Relaxed structures from a DFT study of a vacancy of O next to interstitial H in InGaZnO4 (P2/m)

They can include metastable forms and reference structures, such as a clean host or a free molecule. Learned potentials proposed many of the starting structures, and made any amorphous part.

A periodic cell (Ga24HIn24O95Zn24, charge +1), relaxed in HSE06:
168
Lattice="-6.6269 -7.6318 8.5523 -6.6422 7.5823 -8.6074 -3.3892 -9.5682 -8.6349" pbc="T T T"
O -9.968 -1.855 -15.067
O -13.343 -5.803 -12.827
O -6.701 -5.779 -12.784
O -8.397 -2.893 -12.813
O -9.999 -5.778 -12.69
O -11.623 -2.901 -12.696
O -10.012 -0.072 -12.687
O -8.316 2.779 -12.67
In -11.676 -4.842 -11.707
In -8.36 -4.828 -11.692
In -6.695 -1.952 -11.682
In -10.012 -1.993 -11.583
In -8.32 0.906 -11.576
O -11.705 -6.759 -10.701
O -6.726 -3.873 -10.682
O -8.356 -6.731 -10.559
O -10.011 -3.901 -10.55
O -8.349 -1.033 -10.641
Ga -13.35 -9.613 -8.651
Zn -11.675 -6.735 -8.719
Zn -5.075 -6.698 -8.674
Zn -6.695 -3.858 -8.695
Ga -6.73 -9.598 -8.621
Ga -8.376 -6.735 -8.62
Ga -10.021 -3.888 -8.6
Zn -8.332 -1.014 -8.648
Ga -5.03 -0.999 -8.598
Ga -6.671 1.854 -8.574
Ga -8.326 4.699 -8.596
O -13.405 -7.726 -8.44
O -6.756 -7.712 -8.413
O -8.403 -4.855 -8.409
O -10.059 -2.005 -8.428
O -6.714 3.738 -8.377
O -9.974 -7.657 -8.318
O -11.627 -4.804 -8.314
O -4.977 -4.782 -8.301
O -6.619 -1.933 -8.284
O -8.273 0.931 -8.296
O -15.129 -6.827 -6.586
O -13.381 -9.614 -6.49
O -6.744 -9.604 -6.464
O -8.387 -6.753 -6.462
O -4.893 -6.723 -6.464
O -10.041 -3.895 -6.462
O -11.689 -1.045 -6.461
O -9.955 -9.552 -6.369
O -11.616 -6.699 -6.363
O -3.398 -3.873 -6.442
O -5.046 -1.016 -6.429
O -6.696 1.839 -6.43
O -8.343 4.705 -6.425
O -13.262 -3.852 -6.346
O -6.601 -3.834 -6.337
O -8.26 -0.971 -6.343
O -9.908 1.888 -6.338
O -4.922 4.784 -6.299
Ga -14.977 -10.535 -6.197
Ga -8.347 -10.527 -6.166
Ga -9.996 -7.67 -6.168
Ga -11.643 -4.816 -6.159
Zn -11.671 -10.541 -6.098
Zn -5.04 -10.514 -6.068
Zn -13.339 -7.68 -6.107
Zn -6.684 -7.672 -6.072
Zn -8.33 -4.812 -6.073
Ga -4.99 -4.8 -6.145
Zn -9.979 -1.959 -6.055
Ga -6.641 -1.944 -6.137
Ga -8.294 0.914 -6.129
Zn -3.343 -1.93 -6.039
Zn -4.988 0.92 -6.035
Zn -6.638 3.778 -6.042
Ga -3.367 -7.652 -5.909
O -8.349 -10.521 -4.222
O -10.002 -7.672 -4.226
O -11.646 -4.817 -4.217
O -5.003 -4.847 -4.211
O -13.294 -1.954 -4.205
O -6.658 -1.949 -4.195
O -8.304 0.907 -4.19
O -10.003 -13.378 -4.108
O -11.648 -10.523 -4.111
O -13.325 -7.654 -4.121
O -6.626 -7.633 -4.094
O -8.305 -4.794 -4.089
O -9.953 -1.939 -4.075
O -3.313 -1.923 -4.052
O -11.6 0.908 -4.079
O -4.961 0.936 -4.047
In -11.669 -12.441 -3.109
In -8.351 -12.426 -3.119
In -10.002 -9.573 -3.103
In -6.681 -9.563 -3.104
In -11.65 -6.722 -3.112
In -8.334 -6.711 -3.102
In -13.296 -3.869 -3.112
In -9.978 -3.858 -3.081
In -6.663 -3.85 -3.09
In -3.342 -3.842 -3.073
In -11.625 -1.002 -3.075
In -8.306 -0.996 -3.069
In -4.992 -0.986 -3.063
In -9.95 1.86 -3.083
In -6.636 1.871 -3.056
In -5.034 -6.693 -2.98
In -1.675 -0.966 -3.036
In -3.321 1.885 -3.035
O -11.672 -14.374 -2.082
O -6.705 -11.482 -2.105
O -8.35 -8.624 -2.104
O -10.006 -5.778 -2.097
O -11.658 -2.918 -2.088
O -5.02 -2.915 -2.078
O -6.664 -0.049 -2.063
O -8.36 -14.338 -1.99
O -9.999 -11.482 -1.987
O -11.658 -8.623 -1.993
O -13.284 -5.763 -1.971
O -3.372 -5.735 -2.032
O -8.309 -2.899 -1.956
O -9.96 -0.037 -1.952
O -5.036 -8.614 -1.928
O -6.683 -5.741 -1.945
O -1.674 -2.877 -1.931
O -3.323 -0.022 -1.923
Ga -8.355 -14.335 -0.068
Zn -6.678 -11.464 -0.121
Zn -8.33 -8.609 -0.115
Zn -9.977 -5.761 -0.111
Zn -11.622 -2.915 -0.106
Zn -4.995 -2.887 -0.09
Zn -13.272 -0.09 -0.093
Zn -6.64 -0.029 -0.077
H -9.889 -15.225 -0.034
Ga -10.005 -11.478 -0.049
Ga -5.035 -8.616 0.02
Ga -6.682 -5.752 0.005
Zn -3.346 -5.732 -0.041
Ga -8.322 -2.902 -0.013
O -8.398 -12.468 0.161
O -10.044 -9.603 0.153
O -11.689 -6.753 0.167
O -5.07 -6.728 0.188
O -6.71 -3.871 0.2
O -8.359 -1.019 0.191
O -1.719 -0.994 0.22
O -6.638 -9.541 0.303
O -8.277 -6.68 0.297
O -9.92 -3.825 0.29
O -3.285 -3.789 0.327
O -11.567 -0.964 0.291
O -4.935 -0.952 0.313
O -6.694 -5.768 2.159
O -8.344 -2.907 2.15
O -8.258 -8.569 2.259
O -9.902 -5.712 2.258
O -4.918 -2.838 2.283
Zn -8.331 -12.435 2.502
Ga -6.653 -9.547 2.452
Ga -8.296 -6.689 2.451
Zn -4.986 -6.687 2.542
Ga -9.937 -3.833 2.452
Zn -6.637 -3.825 2.534
Ga -3.303 -3.805 2.47
O -8.297 -6.693 4.405
In -6.632 -5.729 5.494
O -6.658 -7.621 6.555

A periodic cell (Ga24HIn24O95Zn24, charge +2, net moment 1 μB), relaxed in HSE06:
168
Lattice="-6.6269 -7.6318 8.5523 -6.6422 7.5823 -8.6074 -3.3892 -9.5682 -8.6349" pbc="T T T"
O -9.97 -1.964 -14.919
Ga -8.353 -2.937 -14.722
O -13.325 -5.823 -12.867
O -6.7 -5.789 -12.78
O -8.353 -2.938 -12.782
O -10.005 -5.809 -12.692
O -11.66 -2.927 -12.683
O -10.025 -0.063 -12.733
O -8.321 2.688 -12.613
In -11.676 -4.844 -11.711
In -8.363 -4.848 -11.673
In -10.012 -1.975 -11.684
In -6.668 -2.033 -11.65
In -8.402 0.985 -11.149
O -11.732 -6.76 -10.696
O -6.705 -3.914 -10.654
O -8.301 -1.054 -10.717
O -10.017 -3.891 -10.565
O -8.358 -6.74 -10.543
Zn -11.661 -6.721 -8.746
Zn -5.015 -6.737 -8.663
Zn -6.686 -3.88 -8.664
O -8.282 0.954 -8.744
Ga -6.718 -9.593 -8.62
Ga -8.364 -6.737 -8.598
Ga -10.014 -3.883 -8.62
Zn -8.329 -1.026 -8.65
Ga -5.033 -1.001 -8.591
Ga -6.657 1.859 -8.58
O -13.449 -7.702 -8.377
O -6.746 -7.71 -8.411
O -8.409 -4.858 -8.414
O -10.046 -1.999 -8.444
O -6.706 3.736 -8.4
O -9.989 -7.645 -8.303
O -11.623 -4.813 -8.286
O -4.968 -4.799 -8.276
O -6.624 -1.934 -8.305
O -6.733 -9.608 -6.471
O -8.391 -6.747 -6.464
O -10.03 -3.877 -6.469
O -11.676 -1.052 -6.47
O -6.77 1.797 -6.513
O -13.374 -9.627 -6.409
O -9.956 -9.556 -6.371
O -6.619 -3.808 -6.352
O -3.41 -3.849 -6.426
O -5.058 -1.004 -6.443
O -8.264 -0.909 -6.415
O -9.861 1.863 -6.4
O -8.325 4.694 -6.443
Zn -13.227 -7.733 -6.298
O -11.611 -6.706 -6.285
O -4.973 -6.683 -6.329
O -13.242 -3.827 -6.327
O -4.929 4.756 -6.291
Ga -8.336 -10.526 -6.18
Ga -9.976 -7.681 -6.152
Ga -11.624 -4.798 -6.163
Zn -11.655 -10.561 -6.077
Zn -5.049 -10.538 -6.058
Zn -6.698 -7.678 -6.064
Ga -3.428 -7.7 -6.063
Zn -8.331 -4.806 -6.066
Ga -5.013 -4.788 -6.14
Zn -9.972 -1.949 -6.062
Ga -6.652 -1.928 -6.141
O -14.973 -6.807 -6.021
Zn -3.354 -1.902 -6.042
Ga -8.306 0.909 -5.988
Zn -5.006 0.929 -6.044
Zn -6.641 3.76 -6.046
H -14.995 -6.609 -5.07
O -8.345 -10.51 -4.231
O -9.988 -7.686 -4.214
O -11.625 -4.814 -4.23
O -5.025 -4.788 -4.211
O -13.307 -1.952 -4.222
O -6.684 -1.919 -4.207
O -10.01 -13.383 -4.137
O -11.623 -10.547 -4.09
O -6.669 -7.659 -4.084
O -8.305 -4.787 -4.086
O -9.93 -1.914 -4.081
O -3.313 -1.91 -4.062
O -11.585 0.905 -4.126
O -8.294 0.903 -4.132
O -4.985 0.949 -4.061
In -8.348 -12.419 -3.208
In -11.656 -12.479 -3.087
In -9.984 -9.589 -3.082
In -6.681 -9.57 -3.07
In -11.585 -6.708 -3.103
In -8.318 -6.708 -3.079
In -5.044 -6.697 -3.084
In -13.287 -3.861 -3.146
In -9.967 -3.842 -3.082
In -6.667 -3.839 -3.085
In -3.368 -3.819 -3.091
In -11.63 -0.998 -3.106
In -4.999 -0.97 -3.074
In -9.958 1.863 -3.119
In -8.304 -1.004 -3.013
In -1.677 -0.967 -3.019
In -6.624 1.878 -3.001
In -3.321 1.879 -3.035
O -11.658 -14.401 -2.097
O -8.361 -14.336 -2.083
O -6.73 -11.521 -2.101
O -8.355 -8.633 -2.082
O -9.982 -5.764 -2.09
O -11.652 -2.903 -2.108
O -5.037 -2.877 -2.084
O -9.966 -11.517 -1.974
O -11.673 -8.616 -2.016
O -13.182 -5.744 -2.026
O -6.676 -5.742 -1.958
O -3.524 -5.657 -1.998
O -9.977 -0.006 -1.95
O -6.663 -0.043 -2.038
O -5.017 -8.606 -1.949
O -8.31 -2.894 -1.94
O -1.676 -2.895 -1.947
O -3.333 -0.02 -1.93
Ga -8.365 -14.325 -0.251
Zn -6.68 -11.479 -0.129
Zn -8.33 -8.615 -0.097
Zn -9.975 -5.751 -0.103
Zn -11.624 -2.902 -0.121
Zn -5.002 -2.871 -0.107
Zn -6.64 -0.026 -0.052
Ga -10.008 -11.499 -0.042
Ga -5.028 -8.62 -0.015
Ga -6.686 -5.751 -0.023
Zn -3.396 -5.705 0.007
Ga -8.33 -2.9 0.006
Ga -1.673 -2.868 0
Ga -9.982 -0.058 -0.044
O -10.056 -9.618 0.138
O -11.686 -6.755 0.155
O -5.088 -6.738 0.222
O -6.708 -3.869 0.201
O -8.379 -1.004 0.194
O -1.703 -0.984 0.192
O -8.39 -12.529 0.261
O -6.626 -9.556 0.287
O -8.277 -6.675 0.292
O -9.931 -3.818 0.285
O -3.29 -3.761 0.337
O -11.562 -0.96 0.323
O -4.931 -0.946 0.323
O -9.849 -15.217 0.394
O -8.353 -2.909 2.137
O -8.26 -8.572 2.221
O -6.705 -5.767 2.165
O -9.92 -5.716 2.243
O -4.914 -2.839 2.299
Ga -6.643 -9.522 2.438
Ga -8.307 -6.688 2.43
Ga -3.291 -3.799 2.433
Zn -8.322 -12.271 2.509
Zn -4.996 -6.693 2.495
Ga -9.943 -3.84 2.46
Zn -6.638 -3.827 2.505
O -8.32 -6.713 4.38
In -6.653 -5.752 5.423
O -6.642 -7.619 6.522
Zn -6.618 -7.613 8.511

A periodic cell (Ga24HIn24O95Zn24, charge +3), relaxed in HSE06:
168
Lattice="-6.6269 -7.6318 8.5523 -6.6422 7.5823 -8.6074 -3.3892 -9.5682 -8.6349" pbc="T T T"
Ga -8.37 -2.911 -14.686
O -9.979 -1.876 -14.747
O -13.324 -5.835 -12.878
O -6.71 -5.777 -12.81
O -10.011 -5.823 -12.685
O -8.396 -2.937 -12.744
O -11.636 -2.936 -12.63
O -8.285 2.742 -12.559
In -11.7 -4.899 -11.699
In -8.341 -4.877 -11.682
In -6.709 -1.951 -11.68
In -10.03 -2.164 -11.476
In -8.161 1.018 -11.12
O -11.738 -6.79 -10.666
O -6.711 -3.881 -10.673
O -8.451 -1.033 -10.736
O -8.324 -6.757 -10.549
O -10.022 -4.024 -10.508
Zn -5.081 -6.693 -8.843
O -8.22 0.962 -8.791
Zn -11.669 -6.743 -8.692
Zn -6.671 -3.877 -8.685
Zn -8.337 -1.021 -8.652
Ga -13.392 -9.597 -8.623
Ga -6.698 -9.582 -8.645
Ga -8.34 -6.743 -8.604
Ga -10.007 -3.922 -8.56
Ga -11.66 -1.037 -8.614
Ga -5.035 -1.011 -8.601
Ga -8.308 4.726 -8.598
O -10.053 -2.023 -8.528
Ga -6.611 1.894 -8.539
O -6.705 -7.702 -8.397
O -8.378 -4.87 -8.387
O -13.473 -7.685 -8.338
O -9.956 -7.645 -8.312
O -11.636 -4.818 -8.274
O -6.637 -1.939 -8.313
O -6.696 3.772 -8.347
O -4.97 -4.845 -8.25
Ga -3.428 -7.689 -6.503
O -10.022 -3.866 -6.487
O -11.666 -1.057 -6.518
O -6.773 1.804 -6.504
O -13.389 -9.631 -6.444
O -9.946 -9.559 -6.391
O -6.717 -9.596 -6.438
O -8.359 -6.759 -6.446
O -3.4 -3.888 -6.404
O -13.268 -3.841 -6.359
O -5.058 -1.027 -6.442
O -8.269 -0.91 -6.434
O -9.845 1.851 -6.433
O -8.34 4.718 -6.44
O -11.575 -6.7 -6.339
O -6.594 -3.817 -6.327
O -4.94 4.79 -6.281
Ga -8.322 -10.52 -6.187
Ga -9.955 -7.681 -6.166
O -4.911 -6.714 -6.154
Ga -11.63 -4.798 -6.174
Zn -11.655 -10.549 -6.092
Zn -13.182 -7.751 -6.079
Zn -8.315 -4.812 -6.069
Ga -4.999 -4.802 -6.094
Ga -6.652 -1.935 -6.138
Zn -3.355 -1.931 -6.06
Zn -5 0.913 -6.063
Zn -5.044 -10.522 -6.02
Zn -6.676 -7.678 -6.031
O -15.142 -6.847 -5.992
Zn -9.964 -1.946 -6.043
Ga -8.296 0.903 -5.974
Zn -6.648 3.776 -6.041
H -14.929 -6.96 -5.05
O -11.616 -4.781 -4.25
O -13.284 -1.944 -4.254
O -10.011 -13.357 -4.186
O -8.354 -10.501 -4.234
O -9.998 -7.69 -4.225
O -5.035 -4.814 -4.155
O -6.695 -1.909 -4.201
O -11.568 0.911 -4.163
O -11.649 -10.5 -4.108
O -13.395 -7.592 -4.059
O -8.31 -4.781 -4.089
O -9.917 -1.906 -4.081
O -3.32 -1.932 -4.073
O -8.291 0.895 -4.122
O -4.998 0.934 -4.074
O -6.645 -7.635 -4.037
In -11.674 -12.436 -3.155
In -8.358 -12.412 -3.229
In -11.615 -6.703 -3.157
In -10.013 -9.583 -3.066
In -6.702 -9.581 -3.077
In -8.368 -6.705 -3.091
In -13.254 -3.814 -3.13
In -9.974 -3.838 -3.077
In -6.691 -3.803 -3.089
In -3.346 -3.836 -3.072
In -11.613 -0.982 -3.134
In -4.993 -0.981 -3.075
In -1.684 -0.972 -3.083
In -9.953 1.851 -3.119
In -3.325 1.869 -3.111
In -8.312 -0.991 -2.976
In -6.617 1.868 -2.981
In -5.177 -6.622 -2.905
O -11.669 -14.384 -2.208
O -8.366 -14.333 -2.138
O -6.739 -11.529 -2.102
O -8.363 -8.63 -2.087
O -10.003 -5.76 -2.101
O -3.439 -5.805 -2.116
O -11.635 -2.854 -2.094
O -5.021 -2.901 -2.079
O -9.989 -11.529 -1.983
O -11.682 -8.605 -1.997
O -4.977 -8.576 -2.007
O -6.648 -0.054 -2.027
O -3.312 -0.012 -1.951
O -6.763 -5.69 -1.905
O -13.057 -5.627 -1.943
O -8.32 -2.886 -1.931
O -1.665 -2.863 -1.933
O -10.001 0.003 -1.923
Ga -8.313 -14.31 -0.32
Zn -6.691 -11.491 -0.115
Zn -8.344 -8.626 -0.1
Zn -9.989 -5.745 -0.123
Zn -11.627 -2.868 -0.107
Zn -4.986 -2.866 -0.099
Ga -10.013 -11.528 -0.044
Ga -6.705 -5.731 0.032
Zn -3.349 -5.732 -0.044
Ga -8.339 -2.881 0.013
Zn -6.631 -0.028 -0.041
O -10.063 -9.65 0.144
O -5.076 -6.726 0.137
O -9.887 -15.223 0.199
O -6.616 -9.55 0.237
O -11.668 -6.766 0.207
O -6.709 -3.842 0.221
O -8.39 -0.986 0.189
O -1.683 -0.961 0.217
O -8.406 -12.554 0.253
O -8.297 -6.68 0.302
O -9.943 -3.808 0.29
O -3.271 -3.793 0.296
O -4.898 -0.934 0.319
O -11.621 -0.916 0.35
O -6.689 -5.776 2.128
O -8.36 -2.896 2.131
O -8.259 -8.592 2.197
O -9.925 -5.704 2.248
O -4.892 -2.835 2.272
Ga -6.643 -9.536 2.415
Ga -8.318 -6.698 2.386
Ga -9.956 -3.827 2.431
Ga -3.285 -3.811 2.422
Zn -4.972 -6.694 2.471
Zn -6.634 -3.81 2.465
Zn -8.326 -12.326 2.605
O -8.318 -6.72 4.325
In -6.652 -5.736 5.336
O -6.655 -7.605 6.426
Zn -6.628 -7.678 8.345

A periodic cell (Ga24HIn24O95Zn24, charge +2, net moment 1 μB), relaxed in HSE06:
168
Lattice="-6.6269 -7.6318 8.5523 -6.6422 7.5823 -8.6074 -3.3892 -9.5682 -8.6349" pbc="T T T"
O -9.985 -1.921 -14.831
Ga -8.356 -2.917 -14.707
H -8.491 0.844 -13.592
O -13.322 -5.828 -12.867
O -6.71 -5.773 -12.801
O -8.372 -2.922 -12.774
O -10.009 -5.807 -12.679
O -11.665 -2.937 -12.655
O -8.29 2.722 -12.588
In -11.687 -4.868 -11.684
In -8.353 -4.84 -11.677
In -6.694 -1.957 -11.661
In -10.035 -2.037 -11.596
In -8.197 0.972 -11.135
O -11.734 -6.772 -10.663
O -6.705 -3.886 -10.667
O -8.397 -1.077 -10.664
O -8.338 -6.737 -10.551
O -10.02 -3.922 -10.542
Zn -5.081 -6.697 -8.799
Zn -11.684 -6.74 -8.681
Zn -6.679 -3.871 -8.681
O -8.223 0.955 -8.739
Ga -13.382 -9.593 -8.622
Ga -6.712 -9.588 -8.638
Ga -8.358 -6.736 -8.605
Ga -10.01 -3.896 -8.593
Ga -11.669 -1.044 -8.589
Zn -8.33 -1.027 -8.626
Ga -5.025 -1.007 -8.589
Ga -8.308 4.719 -8.598
Ga -6.617 1.888 -8.541
O -6.73 -7.704 -8.413
O -8.393 -4.859 -8.408
O -10.051 -2.011 -8.429
O -6.693 3.768 -8.351
O -13.479 -7.683 -8.345
O -9.969 -7.648 -8.319
O -11.624 -4.807 -8.288
O -4.972 -4.825 -8.263
O -6.619 -1.939 -8.284
O -13.381 -9.621 -6.463
O -6.732 -9.602 -6.466
O -8.379 -6.753 -6.462
O -10.02 -3.885 -6.468
O -11.676 -1.055 -6.477
O -6.76 1.812 -6.49
O -9.952 -9.556 -6.387
Ga -3.455 -7.704 -6.443
O -3.404 -3.875 -6.419
O -5.051 -1.016 -6.425
O -8.257 -0.908 -6.408
O -9.841 1.859 -6.41
O -8.335 4.711 -6.439
O -11.596 -6.706 -6.347
O -13.253 -3.846 -6.343
O -6.604 -3.818 -6.33
O -4.93 4.78 -6.287
Ga -8.334 -10.524 -6.185
Ga -9.972 -7.678 -6.16
O -4.958 -6.704 -6.24
Ga -11.623 -4.807 -6.165
Zn -11.659 -10.547 -6.087
Zn -8.319 -4.813 -6.063
Ga -5.003 -4.794 -6.112
Zn -9.965 -1.954 -6.061
Ga -6.645 -1.934 -6.133
Zn -4.994 0.922 -6.053
Zn -5.059 -10.53 -6.03
Zn -13.227 -7.739 -6.018
Zn -6.702 -7.685 -6.04
O -15.149 -6.842 -6.006
Zn -3.351 -1.923 -6.049
Ga -8.289 0.909 -5.975
Zn -6.642 3.78 -6.035
O -10.013 -13.362 -4.171
O -8.356 -10.505 -4.233
O -9.99 -7.686 -4.222
O -11.611 -4.797 -4.238
O -5.009 -4.813 -4.183
O -13.291 -1.953 -4.238
O -6.683 -1.924 -4.195
O -11.641 -10.51 -4.104
O -6.659 -7.661 -4.06
O -8.295 -4.792 -4.082
O -9.913 -1.912 -4.083
O -3.313 -1.932 -4.065
O -11.567 0.911 -4.147
O -8.286 0.9 -4.119
O -4.992 0.942 -4.065
O -13.354 -7.616 -4.026
In -8.355 -12.415 -3.222
In -11.67 -12.441 -3.137
In -10.005 -9.582 -3.07
In -6.702 -9.582 -3.062
In -11.607 -6.712 -3.129
In -8.333 -6.711 -3.078
In -13.26 -3.837 -3.133
In -9.964 -3.846 -3.084
In -6.661 -3.837 -3.084
In -3.338 -3.843 -3.071
In -11.61 -0.989 -3.129
In -4.992 -0.981 -3.077
In -1.681 -0.973 -3.063
In -9.947 1.857 -3.11
In -3.328 1.879 -3.086
In -5.063 -6.7 -3.011
In -8.304 -1.001 -2.987
In -6.619 1.878 -2.982
O -11.667 -14.385 -2.179
O -8.369 -14.334 -2.123
O -6.746 -11.531 -2.091
O -8.366 -8.634 -2.076
O -9.983 -5.766 -2.094
O -3.427 -5.751 -2.057
O -11.631 -2.872 -2.102
O -5.016 -2.898 -2.08
O -9.982 -11.524 -1.978
O -11.656 -8.616 -1.977
O -6.648 -0.051 -2.034
O -5.038 -8.621 -1.933
O -13.09 -5.65 -1.944
O -6.673 -5.74 -1.94
O -8.305 -2.9 -1.937
O -1.659 -2.873 -1.933
O -9.987 0 -1.926
O -3.319 -0.014 -1.945
Ga -8.33 -14.315 -0.301
Zn -6.687 -11.489 -0.11
Zn -8.337 -8.623 -0.093
Zn -9.974 -5.749 -0.115
Zn -11.619 -2.881 -0.116
Zn -4.987 -2.875 -0.103
Ga -10.01 -11.516 -0.042
Ga -6.677 -5.747 -0.004
Zn -3.346 -5.728 -0.026
Ga -8.33 -2.89 0.006
Zn -6.636 -0.028 -0.048
O -9.89 -15.227 0.235
O -10.051 -9.64 0.16
O -11.663 -6.76 0.208
O -5.063 -6.731 0.202
O -6.706 -3.861 0.207
O -8.383 -0.996 0.183
O -1.695 -0.97 0.202
O -8.404 -12.549 0.259
O -6.631 -9.559 0.293
O -8.274 -6.676 0.294
O -9.933 -3.812 0.288
O -3.274 -3.783 0.318
O -11.601 -0.934 0.333
O -4.916 -0.945 0.316
O -8.353 -2.897 2.131
O -8.262 -8.578 2.22
O -6.691 -5.769 2.151
O -9.913 -5.704 2.247
O -4.899 -2.838 2.284
Ga -6.647 -9.537 2.428
Ga -8.305 -6.69 2.404
Ga -9.947 -3.828 2.441
Ga -3.284 -3.808 2.433
Zn -4.974 -6.69 2.479
Zn -6.634 -3.817 2.476
Zn -8.324 -12.305 2.57
O -8.32 -6.714 4.348
In -6.651 -5.74 5.359
O -6.648 -7.612 6.45
Zn -6.626 -7.675 8.384

A periodic cell (Ga24HIn24O95Zn24, charge +1), relaxed in HSE06:
168
Lattice="-6.6269 -7.6318 8.5523 -6.6422 7.5823 -8.6074 -3.3892 -9.5682 -8.6349" pbc="T T T"
O -9.976 -1.959 -14.936
O -13.321 -5.831 -12.855
O -6.7 -5.78 -12.788
O -8.363 -2.927 -12.814
O -9.998 -5.8 -12.69
O -11.658 -2.931 -12.681
O -10.029 -0.059 -12.74
O -8.329 2.687 -12.626
In -11.671 -4.849 -11.696
In -8.351 -4.818 -11.687
In -10.007 -1.971 -11.691
In -8.397 0.971 -11.176
O -11.715 -6.751 -10.672
O -6.702 -3.841 -10.7
O -8.319 -1.058 -10.7
O -8.343 -6.721 -10.554
O -10.012 -3.881 -10.568
Zn -11.707 -6.756 -8.668
Zn -5.011 -6.727 -8.672
Zn -6.682 -3.854 -8.716
Zn -8.328 -1.027 -8.656
O -8.284 0.952 -8.729
Ga -13.365 -9.571 -8.612
Ga -6.713 -9.593 -8.63
Ga -8.354 -6.728 -8.61
Ga -10.011 -3.883 -8.624
Ga -5.024 -1.005 -8.599
Ga -6.661 1.859 -8.589
O -13.451 -7.694 -8.467
O -6.737 -7.71 -8.423
O -8.393 -4.844 -8.433
O -10.05 -1.999 -8.434
O -6.707 3.738 -8.396
O -9.969 -7.645 -8.323
O -11.618 -4.809 -8.295
O -4.977 -4.785 -8.29
O -6.621 -1.927 -8.281
O -6.728 -9.606 -6.477
O -8.379 -6.74 -6.485
O -10.028 -3.887 -6.477
O -11.677 -1.046 -6.467
O -6.778 1.803 -6.504
O -13.369 -9.571 -6.448
O -9.943 -9.561 -6.4
O -3.407 -3.865 -6.419
O -5.054 -1.006 -6.426
O -8.269 -0.907 -6.404
O -9.867 1.863 -6.399
O -8.329 4.695 -6.441
O -11.623 -6.734 -6.34
O -4.966 -6.679 -6.335
O -13.24 -3.823 -6.344
O -6.617 -3.808 -6.341
O -4.924 4.76 -6.304
Ga -14.967 -10.55 -6.198
Ga -8.33 -10.528 -6.185
Ga -9.971 -7.679 -6.188
Ga -11.628 -4.823 -6.189
Zn -11.659 -10.553 -6.114
Zn -5.044 -10.536 -6.056
Zn -6.691 -7.675 -6.07
Ga -3.403 -7.692 -6.084
Zn -8.325 -4.804 -6.074
Ga -5.015 -4.788 -6.142
Zn -9.976 -1.957 -6.062
Ga -6.653 -1.926 -6.145
Zn -3.349 -1.913 -6.053
Zn -5.012 0.93 -6.052
O -14.95 -6.825 -6.018
Ga -8.31 0.911 -5.975
Zn -6.638 3.766 -6.044
Zn -13.127 -7.818 -5.55
H -15.065 -6.559 -5.089
O -11.64 -4.814 -4.258
O -8.335 -10.514 -4.237
O -9.957 -7.702 -4.249
O -5.031 -4.792 -4.209
O -13.305 -1.955 -4.22
O -6.693 -1.919 -4.204
O -10.014 -13.38 -4.147
O -11.59 -10.558 -4.127
O -6.67 -7.659 -4.09
O -8.312 -4.792 -4.091
O -9.937 -1.928 -4.081
O -3.312 -1.911 -4.067
O -11.58 0.909 -4.111
O -8.301 0.907 -4.118
O -4.991 0.956 -4.06
In -8.348 -12.422 -3.209
In -13.278 -9.563 -3.198
In -11.667 -6.775 -3.207
In -13.289 -3.873 -3.152
In -11.661 -12.454 -3.101
In -9.981 -9.589 -3.092
In -6.679 -9.571 -3.074
In -8.342 -6.717 -3.094
In -5.048 -6.699 -3.087
In -9.989 -3.868 -3.096
In -6.676 -3.841 -3.091
In -3.368 -3.824 -3.101
In -11.624 -0.998 -3.09
In -5.003 -0.969 -3.085
In -9.955 1.86 -3.06
In -8.316 -1.007 -3.002
In -1.675 -0.968 -3.022
In -6.624 1.887 -2.986
In -3.322 1.888 -3.047
O -11.666 -14.381 -2.107
O -8.383 -14.32 -2.082
O -6.729 -11.517 -2.1
O -8.351 -8.637 -2.084
O -10.043 -5.805 -2.139
O -11.659 -2.913 -2.108
O -5.038 -2.881 -2.093
O -9.962 -11.512 -1.976
O -11.631 -8.64 -1.984
O -5.018 -8.606 -1.951
O -13.194 -5.746 -2.021
O -6.69 -5.747 -1.963
O -3.517 -5.664 -2.006
O -1.678 -2.898 -1.952
O -6.66 -0.047 -2.039
O -8.321 -2.909 -1.945
O -9.977 -0.029 -1.934
O -3.332 -0.017 -1.94
Ga -8.344 -14.333 -0.234
Zn -9.994 -5.763 -0.158
Zn -6.675 -11.478 -0.128
Zn -8.329 -8.614 -0.101
Zn -11.621 -2.898 -0.121
Zn -4.998 -2.878 -0.116
Zn -6.635 -0.03 -0.053
Ga -10.005 -11.501 -0.048
Ga -5.027 -8.617 -0.017
Ga -6.692 -5.752 -0.028
Zn -3.392 -5.71 0.001
Ga -8.338 -2.901 -0.002
Ga -1.674 -2.872 -0.003
O -10.042 -9.624 0.172
O -11.693 -6.756 0.179
O -5.092 -6.735 0.214
O -6.709 -3.87 0.194
O -8.378 -1.006 0.195
O -1.702 -0.988 0.183
O -8.391 -12.525 0.258
O -6.624 -9.549 0.283
O -8.291 -6.669 0.282
O -9.933 -3.838 0.268
O -3.288 -3.766 0.334
O -11.558 -0.959 0.327
O -4.919 -0.954 0.312
O -9.857 -15.21 0.383
O -8.359 -2.914 2.121
O -8.254 -8.567 2.224
O -6.706 -5.769 2.157
O -9.921 -5.717 2.256
O -4.911 -2.843 2.297
Ga -6.64 -9.523 2.442
Ga -8.311 -6.686 2.428
Ga -3.289 -3.804 2.445
Zn -8.305 -12.299 2.472
Zn -4.996 -6.69 2.512
Ga -9.947 -3.844 2.451
Zn -6.642 -3.825 2.5
O -8.315 -6.71 4.38
In -6.651 -5.743 5.43
O -6.646 -7.618 6.525
Zn -6.614 -7.61 8.515
